Relaxed structures from a DFT study of Zr on Ru's site at the top of the slip by 1/3[1-100] on (0001) in Ru (P63/mmc)

They can include metastable forms and reference structures, such as a clean host or a free molecule. Learned potentials proposed many of the starting structures, and made any amorphous part.

A guest at one site (Ru119Zr), relaxed in r2SCAN with the slip held:
120
Lattice="8.1128 -4.6839 0 0 9.3679 0 0 0.8743 21.4274" pbc="T T T"
Ru 5.41 -1.563 0.981
Ru 1.352 0.779 0.99
Ru 4.057 0.779 0.99
Ru 6.763 0.781 0.983
Ru 0.001 3.122 0.993
Ru 2.704 3.124 0.982
Ru 5.408 3.122 0.993
Ru 8.111 3.121 0.981
Ru 1.35 5.467 0.983
Ru 4.058 5.467 0.983
Ru 6.759 5.465 0.983
Ru 2.704 7.808 0.991
Ru 8.108 -3.116 3.113
Ru 4.053 -0.787 3.119
Ru 6.766 -0.784 3.133
Ru 2.704 1.562 3.144
Ru 5.413 1.567 3.113
Ru 8.111 1.562 3.127
Ru 1.341 3.904 3.113
Ru 4.068 3.904 3.113
Ru 6.756 3.9 3.133
Ru 2.704 6.249 3.128
Ru 5.411 6.246 3.127
Ru 1.356 8.581 3.119
Ru 5.414 -1.563 5.237
Ru 1.341 0.771 5.227
Ru 4.068 0.771 5.227
Ru 6.758 0.776 5.239
Ru 8.108 3.121 5.237
Ru 2.704 3.153 5.203
Ru 1.348 5.468 5.234
Ru 4.06 5.468 5.234
Ru 6.763 5.46 5.239
Ru 0.019 3.115 5.268
Ru 5.39 3.115 5.268
Ru 2.704 7.818 5.252
Ru 8.104 1.565 7.341
Ru 2.704 6.241 7.327
Ru 5.418 6.249 7.341
Ru 8.037 -3.125 7.356
Ru 4.079 -0.842 7.371
Ru 6.76 -0.781 7.353
Ru 5.485 1.559 7.356
Ru 6.761 3.903 7.353
Ru 1.306 3.969 7.369
Ru 4.103 3.969 7.369
Ru 1.33 8.526 7.371
Zr 2.704 1.558 7.489
Ru 2.704 3.962 9.637
Ru 6.775 -3.022 9.681
Ru 2.704 -0.683 9.684
Ru 5.404 -0.678 9.672
Ru 8.103 -0.694 9.672
Ru 6.747 1.662 9.681
Ru 5.418 3.99 9.672
Ru 1.381 6.345 9.651
Ru 4.028 6.345 9.651
Ru 0.005 8.689 9.672
Ru 1.269 1.656 9.759
Ru 4.139 1.656 9.759
Ru 5.399 -2.248 11.773
Ru 8.101 -2.235 11.801
Ru 1.353 0.08 11.798
Ru 4.056 0.08 11.798
Ru 6.76 0.095 11.783
Ru 2.704 2.439 11.782
Ru 5.421 2.449 11.801
Ru 1.356 4.778 11.765
Ru 4.052 4.778 11.765
Ru 6.761 4.779 11.783
Ru 0.009 7.119 11.773
Ru 2.704 7.115 11.777
Ru 6.754 -3.029 13.895
Ru 2.704 -0.69 13.906
Ru 5.409 -0.689 13.895
Ru 1.353 1.655 13.903
Ru 4.055 1.655 13.903
Ru 6.767 1.655 13.895
Ru 0.003 4.003 13.898
Ru 2.704 3.999 13.889
Ru 5.406 4.003 13.898
Ru 8.112 3.995 13.895
Ru 1.352 6.336 13.892
Ru 4.057 6.336 13.892
Ru 5.408 -2.249 16.04
Ru 8.111 -2.246 16.033
Ru 1.351 0.092 16.039
Ru 4.057 0.092 16.039
Ru 6.761 0.093 16.039
Ru 2.704 2.437 16.038
Ru 5.41 2.438 16.033
Ru 1.351 4.777 16.038
Ru 4.057 4.777 16.038
Ru 6.761 4.777 16.039
Ru 0 7.119 16.04
Ru 2.704 7.12 16.037
Ru 6.762 -3.029 18.166
Ru 2.704 -0.686 18.167
Ru 5.408 -0.687 18.167
Ru 1.354 1.656 18.164
Ru 4.055 1.656 18.164
Ru 6.76 1.655 18.166
Ru 0.001 3.997 18.167
Ru 2.704 3.997 18.158
Ru 5.408 3.997 18.167
Ru 1.352 6.338 18.166
Ru 4.057 6.338 18.166
Ru 0 8.681 18.167
Ru 5.409 -2.248 20.284
Ru 1.354 0.094 20.283
Ru 4.055 0.094 20.283
Ru 6.763 0.093 20.284
Ru 0.002 2.437 20.281
Ru 2.704 2.437 20.3
Ru 5.407 2.437 20.281
Ru 1.352 4.775 20.283
Ru 4.057 4.775 20.283
Ru 6.759 4.777 20.284
Ru 0 7.12 20.284
Ru 2.704 7.122 20.28

A guest at one site (Ru119Zr), relaxed in r2SCAN with the slip held:
120
Lattice="8.1128 -4.6839 0 0 9.3679 0 0 0.8743 21.4274" pbc="T T T"
Ru 5.405 -1.559 0.984
Ru 1.352 0.779 1.005
Ru 4.065 0.771 0.973
Ru 6.759 0.78 0.982
Ru 0.003 3.136 0.97
Ru 2.702 3.136 0.97
Ru 5.412 3.125 0.984
Ru 8.1 3.12 0.972
Ru 1.352 5.461 0.986
Ru 4.058 5.464 0.982
Ru 6.752 5.455 0.973
Ru 2.717 7.804 0.972
Ru 8.089 -3.111 3.082
Ru 4.047 -0.773 3.139
Ru 6.755 -0.78 3.123
Ru 2.728 1.573 3.082
Ru 5.408 1.564 3.126
Ru 8.11 1.558 3.121
Ru 1.352 3.891 3.131
Ru 4.062 3.904 3.123
Ru 6.771 3.911 3.139
Ru 2.707 6.242 3.121
Ru 5.409 6.248 3.126
Ru 1.352 8.56 3.088
Ru 8.093 -1.52 5.246
Ru 2.724 3.163 5.246
Ru 1.352 5.465 5.235
Ru 5.409 -1.56 5.251
Zr 1.352 0.781 5.346
Ru 4.089 0.776 5.266
Ru 6.756 0.781 5.252
Ru 5.408 3.124 5.251
Ru 8.09 3.084 5.253
Ru 4.061 5.465 5.252
Ru 6.728 5.46 5.266
Ru 2.727 7.768 5.253
Ru 1.352 3.903 7.326
Ru 0.018 6.219 7.35
Ru 2.687 6.219 7.35
Ru 4.03 -0.781 7.357
Ru 6.745 -0.762 7.354
Ru 5.402 1.576 7.371
Ru 4.072 3.922 7.354
Ru 6.787 3.903 7.357
Ru 5.415 6.26 7.371
Ru 8.042 -3.067 7.474
Ru 2.775 1.617 7.474
Ru 1.352 8.462 7.486
Ru 6.737 -3.033 9.705
Ru 2.735 -0.668 9.702
Ru 5.396 -0.689 9.668
Ru 1.352 1.614 9.668
Ru 4.08 1.651 9.705
Ru 6.772 1.654 9.671
Ru 0.014 3.996 9.653
Ru 2.69 3.996 9.653
Ru 5.421 3.995 9.668
Ru 8.082 4.015 9.702
Ru 4.045 6.338 9.671
Ru 1.352 6.36 9.667
Ru 5.399 -2.246 11.783
Ru 1.352 0.094 11.788
Ru 4.064 0.096 11.793
Ru 6.766 0.089 11.765
Ru 0.004 2.438 11.778
Ru 2.701 2.438 11.778
Ru 5.418 2.438 11.783
Ru 8.11 2.434 11.778
Ru 1.352 4.776 11.763
Ru 4.051 4.773 11.765
Ru 6.753 4.78 11.793
Ru 2.707 7.118 11.778
Ru 6.761 -3.027 13.894
Ru 2.706 -0.688 13.898
Ru 5.412 -0.685 13.893
Ru 1.352 1.654 13.894
Ru 4.056 1.657 13.894
Ru 6.762 1.651 13.893
Ru 0.002 4 13.889
Ru 2.703 4 13.889
Ru 5.405 3.999 13.893
Ru 8.111 3.996 13.898
Ru 1.352 6.336 13.889
Ru 4.055 6.335 13.893
Ru 5.407 -2.248 16.033
Ru 1.352 0.094 16.033
Ru 4.056 0.095 16.034
Ru 6.761 0.093 16.033
Ru 0.001 2.436 16.031
Ru 2.704 2.436 16.031
Ru 5.41 2.435 16.033
Ru 1.352 4.778 16.031
Ru 4.056 4.777 16.033
Ru 6.761 4.779 16.034
Ru -0.001 7.119 16.033
Ru 2.705 7.119 16.033
Ru 6.764 -3.03 18.16
Ru 2.706 -0.686 18.16
Ru 5.407 -0.686 18.16
Ru 1.352 1.656 18.169
Ru 4.053 1.654 18.16
Ru 6.76 1.655 18.163
Ru 0.002 3.997 18.158
Ru 2.702 3.997 18.158
Ru 5.41 3.998 18.16
Ru 8.112 3.998 18.16
Ru 1.352 6.337 18.159
Ru 4.057 6.339 18.163
Ru 5.408 -2.248 20.277
Ru 1.352 0.094 20.286
Ru 4.055 0.094 20.284
Ru 6.76 0.094 20.275
Ru 0.001 2.436 20.286
Ru 2.703 2.436 20.286
Ru 5.41 2.436 20.277
Ru 1.352 4.776 20.283
Ru 4.057 4.778 20.275
Ru 6.762 4.778 20.284
Ru -0.001 7.118 20.276
Ru 2.705 7.118 20.276

A guest at one site (Ru119Zr), relaxed in r2SCAN with the slip held:
120
Lattice="8.1128 -4.6839 0 0 9.3679 0 0 0.8743 21.4274" pbc="T T T"
Ru 1.319 0.762 0.933
Ru 4.089 0.762 0.933
Ru 2.704 3.161 0.934
Ru 5.413 -1.56 0.98
Ru 6.761 0.777 0.978
Ru 0.009 3.117 0.995
Ru 5.4 3.117 0.995
Ru 8.109 3.124 0.98
Ru 1.354 5.469 0.98
Ru 4.055 5.469 0.98
Ru 6.76 5.461 0.978
Ru 2.704 7.815 0.993
Ru 8.061 -3.116 3.141
Ru 4.076 -0.828 3.139
Ru 6.759 -0.781 3.142
Zr 2.704 1.564 3.129
Ru 5.461 1.568 3.141
Ru 1.319 3.945 3.138
Ru 4.089 3.945 3.138
Ru 6.762 3.903 3.142
Ru 0 6.245 3.143
Ru 2.704 6.243 3.139
Ru 5.409 6.245 3.143
Ru 1.332 8.539 3.139
Ru 5.414 -1.561 5.271
Ru 1.328 0.761 5.322
Ru 4.08 0.761 5.322
Ru 6.762 0.775 5.276
Ru 0.01 3.12 5.262
Ru 5.398 3.12 5.262
Ru 8.108 3.123 5.271
Ru 2.704 3.152 5.31
Ru 1.355 5.472 5.27
Ru 4.054 5.472 5.27
Ru 6.759 5.459 5.276
Ru 2.704 7.816 5.257
Ru 8.09 -3.112 7.388
Ru 4.053 -0.803 7.395
Ru 6.762 -0.788 7.367
Ru 2.704 1.572 7.357
Ru 5.432 1.571 7.388
Ru 8.11 1.561 7.37
Ru 1.342 3.916 7.391
Ru 4.066 3.916 7.391
Ru 6.76 3.896 7.367
Ru 2.704 6.249 7.361
Ru 5.412 6.245 7.37
Ru 1.356 8.565 7.395
Ru 6.755 -3.029 9.677
Ru 2.704 -0.689 9.682
Ru 5.412 -0.682 9.677
Ru 1.352 1.651 9.671
Ru 4.056 1.651 9.671
Ru 6.767 1.655 9.677
Ru -0.001 3.997 9.677
Ru 2.704 3.99 9.67
Ru 5.409 3.997 9.677
Ru 8.109 4.002 9.677
Ru 1.351 6.342 9.67
Ru 4.057 6.342 9.67
Ru 5.407 -2.248 11.776
Ru 1.352 0.093 11.777
Ru 4.056 0.093 11.777
Ru 6.762 0.094 11.778
Ru 0.002 2.436 11.772
Ru 2.704 2.434 11.77
Ru 5.407 2.436 11.772
Ru 1.353 4.777 11.774
Ru 4.056 4.777 11.774
Ru 6.759 4.778 11.778
Ru 0.001 7.12 11.776
Ru 2.704 7.119 11.774
Ru 6.761 -3.028 13.887
Ru 2.704 -0.687 13.889
Ru 5.408 -0.687 13.888
Ru 1.355 1.656 13.887
Ru 4.054 1.656 13.887
Ru 6.76 1.655 13.887
Ru 0.002 3.996 13.888
Ru 2.704 3.995 13.885
Ru 5.407 3.996 13.888
Ru 1.351 6.339 13.887
Ru 4.057 6.339 13.887
Ru 0 8.681 13.888
Ru 5.409 -2.248 16.029
Ru 1.353 0.093 16.026
Ru 4.056 0.093 16.026
Ru 6.761 0.093 16.026
Ru 0.001 2.437 16.026
Ru 2.704 2.436 16.039
Ru 5.407 2.437 16.026
Ru 1.351 4.777 16.026
Ru 4.057 4.777 16.026
Ru 6.76 4.777 16.026
Ru 0 7.12 16.029
Ru 2.704 7.12 16.025
Ru 6.759 -3.03 18.154
Ru 2.704 -0.686 18.157
Ru 5.41 -0.688 18.154
Ru 1.352 1.654 18.159
Ru 4.057 1.654 18.159
Ru 6.762 1.654 18.154
Ru 0.002 3.996 18.159
Ru 2.704 3.999 18.158
Ru 5.407 3.996 18.159
Ru 8.111 3.996 18.154
Ru 1.351 6.341 18.154
Ru 4.057 6.341 18.154
Ru 5.409 -2.248 20.276
Ru 8.103 -2.239 20.267
Ru 1.357 0.08 20.267
Ru 4.052 0.08 20.267
Ru 6.764 0.092 20.279
Ru 2.704 2.437 20.294
Ru 5.418 2.445 20.267
Ru 1.338 4.781 20.266
Ru 4.071 4.781 20.266
Ru 6.758 4.776 20.279
Ru 0 7.12 20.276
Ru 2.704 7.121 20.277

A guest at one site (Ru119Zr), relaxed in r2SCAN with the slip held:
120
Lattice="8.1128 -4.6839 0 0 9.3679 0 0 0.8743 21.4274" pbc="T T T"
Ru 5.41 -1.563 0.994
Ru 8.095 -1.512 0.995
Zr 1.352 0.781 0.994
Ru 4.11 0.772 0.994
Ru 6.762 0.781 0.995
Ru 5.407 3.121 0.994
Ru 8.081 3.081 0.994
Ru 2.722 3.172 0.995
Ru 1.352 5.467 0.995
Ru 4.055 5.465 0.995
Ru 6.707 5.456 0.994
Ru 2.736 7.765 0.994
Ru 4.045 -0.774 3.141
Ru 1.352 3.894 3.141
Ru 6.772 3.91 3.141
Ru 8.083 -3.107 3.201
Ru 6.757 -0.782 3.153
Ru 2.735 1.577 3.201
Ru 5.41 1.564 3.155
Ru 4.06 3.902 3.153
Ru 0 6.244 3.155
Ru 2.704 6.244 3.155
Ru 5.407 6.248 3.155
Ru 1.352 8.55 3.203
Ru 5.407 -1.559 5.266
Ru 1.352 0.78 5.266
Ru 4.064 0.771 5.282
Ru 6.761 0.779 5.271
Ru 0.003 3.137 5.279
Ru 2.701 3.137 5.279
Ru 5.41 3.125 5.266
Ru 8.098 3.118 5.283
Ru 1.352 5.465 5.264
Ru 4.056 5.463 5.271
Ru 6.753 5.455 5.282
Ru 2.719 7.802 5.283
Ru 8.111 -3.115 7.373
Ru 4.051 -0.779 7.373
Ru 6.757 -0.781 7.374
Ru 2.706 1.569 7.373
Ru 5.41 1.561 7.375
Ru 1.352 3.904 7.365
Ru 4.06 3.903 7.374
Ru 6.766 3.905 7.373
Ru 0 6.24 7.375
Ru 2.705 6.24 7.375
Ru 5.407 6.245 7.375
Ru 1.352 8.58 7.372
Ru 6.759 -3.03 9.669
Ru 2.705 -0.685 9.672
Ru 5.41 -0.687 9.668
Ru 1.352 1.647 9.667
Ru 4.058 1.654 9.669
Ru 6.761 1.656 9.673
Ru 0 3.998 9.668
Ru 2.704 3.998 9.668
Ru 5.407 3.997 9.668
Ru 1.352 6.342 9.671
Ru 4.056 6.34 9.673
Ru 0 8.683 9.672
Ru 5.41 -2.248 11.769
Ru 1.352 0.095 11.771
Ru 4.056 0.094 11.77
Ru 6.763 0.093 11.768
Ru 0.002 2.436 11.767
Ru 2.702 2.436 11.767
Ru 5.407 2.436 11.769
Ru 1.352 4.777 11.768
Ru 4.055 4.777 11.768
Ru 6.761 4.778 11.77
Ru 0 7.12 11.77
Ru 2.705 7.12 11.77
Ru 6.762 -3.03 13.881
Ru 2.705 -0.686 13.881
Ru 5.408 -0.686 13.88
Ru 1.352 1.655 13.895
Ru 4.055 1.654 13.881
Ru 6.76 1.655 13.882
Ru 0.002 3.997 13.88
Ru 2.702 3.997 13.88
Ru 5.409 3.998 13.88
Ru 8.112 3.998 13.881
Ru 1.352 6.338 13.88
Ru 4.057 6.339 13.882
Ru 5.406 -2.248 16.021
Ru 8.112 -2.247 16.026
Ru 1.352 0.091 16.025
Ru 4.056 0.094 16.027
Ru 6.759 0.095 16.02
Ru 2.705 2.437 16.026
Ru 5.411 2.436 16.021
Ru 8.112 2.434 16.021
Ru 1.352 4.778 16.025
Ru 4.058 4.779 16.02
Ru 6.761 4.778 16.027
Ru 2.705 7.117 16.021
Ru 6.751 -3.04 18.141
Ru 2.72 -0.69 18.142
Ru 4.066 1.644 18.141
Ru 0.005 4.012 18.141
Ru 2.7 4.012 18.141
Ru 8.097 3.994 18.142
Ru 5.407 -0.686 18.157
Ru 1.352 1.655 18.167
Ru 6.76 1.655 18.155
Ru 5.41 3.998 18.157
Ru 1.352 6.337 18.157
Ru 4.057 6.339 18.155
Ru 8.082 -2.231 20.228
Ru 1.352 0.058 20.227
Ru 2.735 2.453 20.228
Ru 5.408 -2.245 20.274
Ru 4.047 0.099 20.292
Ru 6.757 0.093 20.273
Ru 5.41 2.439 20.274
Ru 1.352 4.768 20.289
Ru 4.061 4.777 20.273
Ru 6.77 4.783 20.292
Ru 0.003 7.116 20.273
Ru 2.702 7.116 20.273

A guest at one site (Ru119Zr), relaxed in r2SCAN with the slip held:
120
Lattice="8.1128 -4.6839 0 0 9.3679 0 0 0.8743 21.4274" pbc="T T T"
Ru 5.406 -1.559 1.003
Ru 1.352 0.78 0.989
Ru 4.068 0.77 1.019
Ru 6.76 0.78 1.006
Ru 0.004 3.138 1.018
Ru 2.701 3.138 1.018
Ru 5.411 3.125 1.003
Ru 8.097 3.117 1.019
Ru 1.352 5.462 1.003
Ru 4.057 5.464 1.006
Ru 6.75 5.454 1.019
Ru 2.72 7.801 1.019
Ru 4.055 -0.781 3.147
Ru 0 1.563 3.145
Ru 2.704 1.563 3.145
Ru 1.352 3.902 3.147
Ru 6.762 3.903 3.147
Ru 1.352 8.586 3.146
Ru 6.759 -0.778 3.152
Ru 5.411 1.561 3.153
Ru 8.111 1.558 3.151
Ru 4.058 3.906 3.152
Ru 2.706 6.242 3.151
Ru 5.406 6.245 3.153
Ru 5.408 -1.56 5.265
Ru 1.352 0.782 5.256
Ru 4.053 0.779 5.265
Ru 6.76 0.781 5.263
Ru 0.001 3.123 5.264
Ru 2.704 3.123 5.264
Ru 5.409 3.123 5.265
Ru 1.352 5.464 5.264
Ru 4.057 5.465 5.263
Ru 6.764 5.463 5.265
Ru 0 7.806 5.265
Ru 2.704 7.806 5.265
Ru 4.056 -0.781 7.363
Ru 6.761 -0.779 7.363
Ru 0.001 1.562 7.368
Ru 2.704 1.562 7.368
Ru 5.406 1.56 7.363
Ru 1.352 3.905 7.361
Ru 4.056 3.905 7.363
Ru 6.761 3.903 7.363
Ru 0 6.243 7.362
Ru 2.704 6.243 7.362
Ru 5.411 6.244 7.363
Ru 1.352 8.588 7.365
Ru 6.76 -3.032 9.658
Ru 2.703 -0.684 9.657
Ru 5.408 -0.685 9.657
Ru 1.352 1.655 9.674
Ru 4.057 1.652 9.658
Ru 6.76 1.656 9.661
Ru 0.001 3.995 9.656
Ru 2.704 3.995 9.656
Ru 5.409 3.999 9.657
Ru 1.352 6.338 9.657
Ru 4.057 6.34 9.661
Ru 0.001 8.683 9.657
Ru 5.407 -2.247 11.757
Ru 1.352 0.092 11.765
Ru 4.056 0.094 11.761
Ru 6.76 0.095 11.756
Ru 0 2.435 11.764
Ru 2.705 2.435 11.764
Ru 5.41 2.437 11.757
Ru 1.352 4.778 11.76
Ru 4.057 4.778 11.756
Ru 6.761 4.778 11.761
Ru 0 7.118 11.758
Ru 2.704 7.118 11.758
Ru 6.75 -3.04 13.865
Ru 2.72 -0.689 13.864
Ru 5.407 -0.685 13.878
Ru 4.067 1.644 13.865
Ru 1.352 1.654 13.894
Ru 6.76 1.654 13.874
Ru 0.005 4.011 13.862
Ru 2.7 4.011 13.862
Ru 5.41 3.999 13.878
Ru 8.097 3.995 13.864
Ru 1.352 6.336 13.879
Ru 4.057 6.338 13.874
Ru 5.407 -2.245 16.018
Ru 8.08 -2.229 15.968
Ru 1.352 0.054 15.968
Ru 4.047 0.099 16.034
Ru 6.756 0.094 16.021
Ru 5.41 2.439 16.018
Ru 2.737 2.455 15.968
Ru 1.352 4.769 16.034
Ru 4.061 4.778 16.021
Ru 6.77 4.783 16.034
Ru 0.002 7.115 16.019
Ru 2.702 7.115 16.019
Ru 6.711 -3.036 18.165
Ru 2.735 -0.726 18.166
Ru 5.41 -0.688 18.167
Ru 8.096 -0.641 18.165
Ru 4.106 1.648 18.165
Zr 1.352 1.655 18.158
Ru 6.762 1.655 18.167
Ru 2.722 4.043 18.165
Ru 5.407 3.996 18.167
Ru 8.082 3.958 18.166
Ru 1.352 6.342 18.169
Ru 4.056 6.339 18.167
Ru 5.407 -2.245 20.303
Ru 4.047 0.099 20.289
Ru 6.756 0.094 20.302
Ru 5.41 2.439 20.303
Ru 1.352 4.769 20.288
Ru 4.061 4.778 20.302
Ru 6.77 4.783 20.289
Ru 0.002 7.115 20.303
Ru 2.703 7.115 20.303
Ru 8.082 -2.231 20.351
Ru 1.352 0.058 20.351
Ru 2.735 2.453 20.351
